Relaxed point defects in Mg2CdS3 (Fdd2)

Each is one defect in a periodic cell, named by the atoms that it adds and removes. Nearby atoms may have rearranged, and its site needn't be the most stable one. Unless it was free, the lattice is the bulk crystal's, which may come from another functional.

One Cd vacancy (Cd23Mg48S72, charge -2), relaxed in r2SCAN:
143
Lattice="-8.1024 -12.1542 5.7319 -8.1024 12.1542 -5.7319 4.0512 -12.1542 -11.4639" pbc="T T T"
Cd -6.075 -1.984 -14.344
S -8.098 -6.159 -12.96
S -0.005 -6.167 -12.96
S -4.055 -5.983 -12.957
S -3.99 -2.018 -12.871
Mg -8.097 -8.114 -11.477
Cd -4.057 -8.063 -11.465
Mg 0.007 -8.123 -11.482
Mg -4.063 -4.032 -11.474
Mg -4.056 -0.002 -11.463
Cd -8.125 -4.089 -11.444
S -10.132 -12.231 -10.079
S -2.024 -12.245 -10.087
S -6.077 -12.057 -10.083
S 2.03 -12.054 -10.089
S -6.084 -0.102 -10.085
S -6.14 -8.092 -9.996
S -1.958 -8.06 -10.028
S 1.942 -8.087 -10.009
S -10.041 -8.039 -10.027
S -10.201 -4.096 -10.017
S -6.013 -4.069 -10.002
S -2.103 -4.109 -10.031
S -6.003 4.086 -10.017
Mg -6.06 6.148 -8.663
Mg -10.137 -14.196 -8.621
Mg -2.035 -14.204 -8.614
Cd -6.077 -14.145 -8.607
Cd -2.02 -10.17 -8.589
Cd -10.152 -10.138 -8.593
Mg -6.079 -10.11 -8.599
Mg 2.043 -10.091 -8.605
Mg -6.092 -6.076 -8.587
Mg -2.013 -6.079 -8.587
Mg -6.112 -2.051 -8.598
Cd -2.006 -1.992 -8.59
Cd -6.087 1.991 -8.604
Mg -10.207 -6.063 -8.53
Cd -10.248 -2.002 -8.5
S -4.055 -18.138 -7.22
S -8.179 -14.13 -7.166
S -0.067 -14.134 -7.169
S -8.042 -10.171 -7.156
S 0.076 -10.182 -7.154
S -12.159 -6.159 -7.206
S -4.048 -6.179 -7.228
S -8.105 -5.982 -7.226
S -0.005 -5.988 -7.231
S -4.126 -1.982 -7.171
S -3.983 1.962 -7.152
S -8.09 5.978 -7.229
S -3.989 -14.173 -7.139
S -12.225 -10.155 -7.116
S -4.115 -10.149 -7.131
S -8.051 -2.023 -7.141
S -8.172 2.004 -7.125
Mg -12.147 -8.043 -5.786
Mg -8.097 4.034 -5.757
Cd -4.056 4.101 -5.757
Cd -8.091 8.07 -5.777
Cd -4.053 -20.206 -5.701
Cd -8.087 -16.243 -5.721
Mg -4.059 -16.19 -5.72
Mg -8.104 -12.151 -5.729
Mg -4.048 -12.164 -5.719
Mg -0.012 -12.16 -5.72
Mg -4.044 -8.123 -5.739
Cd -8.137 -8.036 -5.732
Cd 0.024 -8.042 -5.735
Cd -4.037 -4.095 -5.733
Mg -8.208 -4.031 -5.701
Mg 0.094 -4.043 -5.705
Mg -8.125 -0.028 -5.74
Mg -4.055 -0.015 -5.729
S -6.087 -12.254 -4.363
S -10.129 -12.068 -4.354
S -14.159 -4.127 -4.368
S -10.137 -0.088 -4.35
S -2.025 -0.097 -4.359
S -6.082 0.084 -4.354
S -6.019 -16.219 -4.269
S -2.023 -12.079 -4.35
S -10.2 -8.102 -4.257
S -6.012 -8.063 -4.299
S -2.084 -8.101 -4.27
S -10.094 -4.06 -4.276
S -6.143 -4.11 -4.318
S -1.948 -4.067 -4.281
S -10.06 4.109 -4.297
S -6.144 4.055 -4.267
S -10.191 8.056 -4.308
S -6.017 8.091 -4.274
Cd -14.149 -2.107 -2.972
Cd -6.071 -10.185 -2.871
Mg -10.121 -10.104 -2.88
Mg -2.025 -10.127 -2.88
Mg -6.089 -6.074 -2.878
Mg -2.01 -6.075 -2.885
Mg -10.14 -6.004 -2.937
Mg -10.151 -2.119 -2.931
Mg -2.009 -2.058 -2.884
Cd -6.094 -2.016 -2.886
Cd -10.141 1.973 -2.888
Mg -6.074 2.035 -2.882
Cd -2.018 1.976 -2.873
Mg -10.13 6.083 -2.872
Mg -6.079 6.077 -2.883
Mg -6.002 -18.226 -2.811
Mg -6.014 -14.204 -2.822
S -8.102 -6.183 -1.491
S -12.157 -5.99 -1.483
S -4.051 -5.98 -1.501
S -8.042 -14.176 -1.405
S -4.153 -14.195 -1.362
S -8.164 -10.152 -1.397
S -3.982 -10.18 -1.421
S -12.095 -2.002 -1.4
S -8.175 -1.961 -1.427
S -3.987 -2.017 -1.418
S -0.05 -1.965 -1.439
S -12.216 2.022 -1.395
S -8.037 1.98 -1.428
S -4.115 2.005 -1.406
Mg -8.074 -12.177 -0.003
Mg -4.066 -12.236 -0.036
Mg -8.095 -8.125 -0.02
Cd -4.056 -8.067 -0.021
Cd -8.107 -4.093 -0.044
Mg -12.159 -4.026 -0.039
Mg -4.057 -4.033 -0.025
Mg -16.198 -0.005 -0.007
Mg -12.16 -0.01 -0.017
Mg -8.105 -0.002 0
Mg -4.046 -0.011 -0.012
S -6.073 -12.062 1.394
S -10.061 -8.061 1.439
S -10.194 -4.104 1.432
S -6.139 -8.09 1.466
S -6.017 -4.065 1.452
Mg -6.069 -10.124 2.85
Mg -10.127 -6.079 2.865
Mg -6.082 -6.076 2.858
S -8.032 -10.165 4.315
